Computed properties of Na2ThBrCl5 (Cm)

This crystal was modelled from Li2ThBr6 (P-31m; itself a constructed crystal) by replacing Li by Na, then replacing 83.3% of the Br by Cl in an ordered pattern.

Structure relaxed by r2SCAN+D3(BJ) in a DFT program. Relaxed separately: the hybrid HSE06+D3(BJ) and rVV10.

Computing times, on virtual CPUs of a shared AMD EPYC server
Method | k-points | One run
r2SCAN+D3(BJ) | 4×4×4 | 55 s on 1 CPU
rVV10 | 4×4×4 | 29 s on 1 CPU
r2SCAN+D3(BJ)-ATM | 4×4×4 | 35 s on 1 CPU
HSE06+D3(BJ) | 3×3×3 | 80 s on 1 CPU
One run is the wall time to compute the 9-atom cell from scratch, at fixed geometry with those k-points, plus any analysis of its bands, orbitals and charges, which differs between methods. Semilocal runs correct the energies, forces and stresses of HSE06+D3(BJ) for a coarse k-mesh, and a single run's time leaves them out.

Spin-orbit coupling is left out of the properties listed below, though the crystal holds Th. The formation energy's elemental references include the Br2 molecule. HSE06+D3(BJ): In tests on layered crystals, this functional made a layer's own lattice about 1% too small, and put the layers about 3% too close. The HSE06+D3(BJ) k-mesh is coarse, which can put its gap about 0.05 eV off.

The crystal is monoclinic (Cm). Its primitive cell in POSCAR format:
Na2ThBrCl5
1.0
7.1287 0 -0.0595
-3.5643 6.151 0.0298
-0.0505 0 6.0088
Na Cl Br Th
2 5 1 1
Direct
0.3305 0.663 0.009
0.6674 0.337 0.009
0.3228 0 0.2443
0.0032 0.3186 0.2405
0.9988 0.6777 0.7626
0.6846 0.6814 0.2405
0.3211 0.3223 0.7626
0.6684 0 0.7323
0.0032 0 0.9991

Property | Method and value
Band gap (eV) | r2SCAN+D3(BJ) gives 4.90, HSE06+D3(BJ) gives 6.09, rVV10 gives 4.21
Formation energy (eV/atom) | r2SCAN+D3(BJ) gives −2.312, rVV10 gives −2.167
Volume per atom (Å³) | r2SCAN+D3(BJ) gives 29.27, HSE06+D3(BJ) gives 28.19, rVV10 gives 29.10
Bulk modulus (GPa) | HSE06+D3(BJ) gives 14, rVV10 gives 14
Harmonic-mean electron mass (m_e) | HSE06+D3(BJ) gives 1.493

In r2SCAN+D3(BJ) the gap is indirect; the valence edge is mainly Br p and Cl p; the conduction edge is mainly Th f.

At 0 K, r2SCAN+D3(BJ) finds no imaginary vibration at the zone centre.